Relaxed structures: Fm-3m Al(111) on P63/mmc BaNiO3(10-10)

4 cells of Al(111) on 1 of BaNiO3(10-10), with [1-21] along [0001]; the film is strained by −0.2% and −2.2% in the plane and +1.1% along its normal. The learned potential PET-MAD placed the film on the substrate, for up to three pairs of terminations. DFT then relaxed up to 6 Å on each side of the interface, with the rest of the substrate held and the rest of the film rigid, and the same atoms of each slab alone.

The interface (Al24Ba10Ni10O30), relaxed in r2SCAN+rVV10:
74
Lattice="4.7635 0 0 0 5.6156 0 0 0 50.4" pbc="T T F"
O 3.574 0.001 6.929
Ba 3.57 2.812 6.937
O 1.194 1.274 7.658
O 1.194 4.341 7.66
Ni 0.009 0.002 8.34
Ni 2.378 0.001 8.341
O 3.577 1.259 9.072
O 3.576 4.358 9.071
O 1.195 0.002 9.808
Ba 1.188 2.808 10.049
Ba 3.573 0 11.645
O 3.573 2.808 11.824
O 1.191 1.559 12.545
O 1.191 4.057 12.545
Ni 0 2.808 13.266
Ni 2.382 2.808 13.266
O 3.573 1.559 13.987
O 3.573 4.057 13.987
O 1.191 2.808 14.708
Ba 1.191 0 14.887
Ba 3.573 2.808 16.508
O 3.573 0 16.687
O 1.191 1.249 17.408
O 1.191 4.367 17.408
Ni 0 0 18.129
Ni 2.382 0 18.129
O 3.573 1.249 18.85
O 3.573 4.367 18.85
O 1.191 0 19.571
Ba 1.191 2.808 19.75
Ba 3.573 0 21.371
O 3.573 2.808 21.55
O 1.191 1.559 22.271
O 1.191 4.057 22.271
Ni 0 2.808 22.992
Ni 2.382 2.808 22.992
O 3.573 1.559 23.713
O 3.573 4.057 23.713
O 1.191 2.808 24.434
Ba 1.196 5.613 24.644
Ba 3.584 2.78 26.179
O 3.609 5.528 26.533
O 1.248 1.358 27.009
O 1.228 4.464 27.181
Ni 0.035 0.082 27.929
Ni 2.42 0.08 27.933
O 3.608 1.333 28.585
Ba 1.207 2.835 29.039
O 3.586 4.292 29.136
O 1.222 0.163 29.475
Al 3.594 4.523 30.88
Al 1.198 0.275 31.274
Al 3.581 1.689 31.844
Al 1.215 3.227 32.13
Al 2.69 0.194 34.056
Al 0.343 1.609 34.176
Al 2.762 3.031 34.256
Al 0.308 4.499 34.251
Al 4.315 0.242 36.547
Al 1.934 1.645 36.547
Al 4.315 3.049 36.547
Al 1.934 4.453 36.547
Al 1.139 0.242 38.87
Al 3.521 1.645 38.87
Al 1.139 3.049 38.87
Al 3.521 4.453 38.87
Al 2.748 0.237 41.186
Al 0.366 1.641 41.186
Al 2.748 3.045 41.186
Al 0.366 4.449 41.186
Al 4.346 0.23 43.522
Al 1.964 1.634 43.522
Al 4.346 3.038 43.522
Al 1.964 4.442 43.522

The strained slab of Fm-3m Al(111) alone (Al24), relaxed in r2SCAN+rVV10:
24
Lattice="4.7635 0 0 0 5.6156 0 0 0 25.6" pbc="T T F"
Al 1.148 0.274 6.987
Al 3.53 1.678 6.987
Al 1.148 3.082 6.987
Al 3.53 4.486 6.987
Al 2.749 0.271 9.322
Al 0.367 1.675 9.322
Al 2.749 3.079 9.322
Al 0.367 4.482 9.322
Al 4.35 0.272 11.638
Al 1.968 1.676 11.638
Al 4.35 3.079 11.638
Al 1.968 4.483 11.638
Al 1.174 0.272 13.961
Al 3.556 1.676 13.961
Al 1.174 3.079 13.961
Al 3.556 4.483 13.961
Al 2.783 0.267 16.277
Al 0.401 1.671 16.277
Al 2.783 3.075 16.277
Al 0.401 4.479 16.277
Al 4.381 0.261 18.613
Al 1.999 1.664 18.613
Al 4.381 3.068 18.613
Al 1.999 4.472 18.613
